Relaxed crystal structures

Ca2MgWO6 (P21/c), relaxed in PBE:
{"group": "P2_1/c", "cell": {"a": 5.447, "b": 5.612, "c": 9.485, "beta": 124.92}, "sites": [["Ca", "4e", 0.2355, 0.0514, 0.7475], ["Mg", "2a", 0, 0, 0], ["W", "2d", 0.5, 0, 0.5], ["O", "4e", 0.1695, 0.1946, 0.4556], ["O", "4e", 0.258, 0.7168, 0.449], ["O", "4e", 0.3513, 0.0296, 0.2603]]}

MgMoO4 (P2/c), relaxed in PBE:
{"group": "P2/c", "cell": {"a": 4.739, "b": 5.775, "c": 4.928, "beta": 90.12}, "sites": [["Mg", "2f", 0.5, 0.6789, 0.25], ["Mo", "2e", 0, 0.1881, 0.25], ["O", "4g", 0.2151, 0.893, 0.4414], ["O", "4g", 0.2557, 0.3762, 0.4013]]}

Mg4Mo3O13 (P-43m), relaxed in PBE:
{"group": "P-43m", "cell": {"a": 8.482}, "sites": [["O", "1a", 0, 0, 0], ["Mg", "4e", 0.1446, 0.1446, 0.1446], ["Mo", "3d", 0.5, 0, 0], ["O", "12i", 0.1169, 0.1169, 0.3725]]}

Mg4O(SO4)3 (P-43m), relaxed in PBE:
{"group": "P-43m", "cell": {"a": 7.865}, "sites": [["O", "1a", 0, 0, 0], ["Mg", "4e", 0.1493, 0.1493, 0.1493], ["S", "3d", 0.5, 0, 0], ["O", "12i", 0.1092, 0.1092, 0.3909]]}

MgWO4 (F-43m), relaxed in PBE:
{"group": "F-43m", "cell": {"a": 8.631}, "sites": [["Mg", "4a", 0, 0, 0], ["W", "4c", 0.25, 0.25, 0.25], ["O", "16e", 0.1307, 0.1307, 0.1307]]}

MgV2O6 (C2/m), relaxed in PBE:
{"group": "C2/m", "cell": {"a": 10.118, "b": 3.476, "c": 7.084, "beta": 96.56}, "sites": [["Mg", "2a", 0, 0, 0], ["V", "4i", 0.2363, 0.5, 0.3081], ["O", "4i", 0.1063, 0.5, 0.1353], ["O", "4i", 0.3737, 0.5, 0.2063], ["O", "4i", 0.2153, 0, 0.3959]]}

MgWO4 (P63mc), relaxed in PBE:
{"group": "P6_3mc", "cell": {"a": 6.104, "c": 9.958}, "sites": [["Mg", "2b", "1/3", "2/3", 0], ["W", "2b", "1/3", "2/3", 0.3753], ["O", "2b", "1/3", "2/3", 0.1961], ["O", "6c", 0.5076, 0.4924, 0.9349]]}
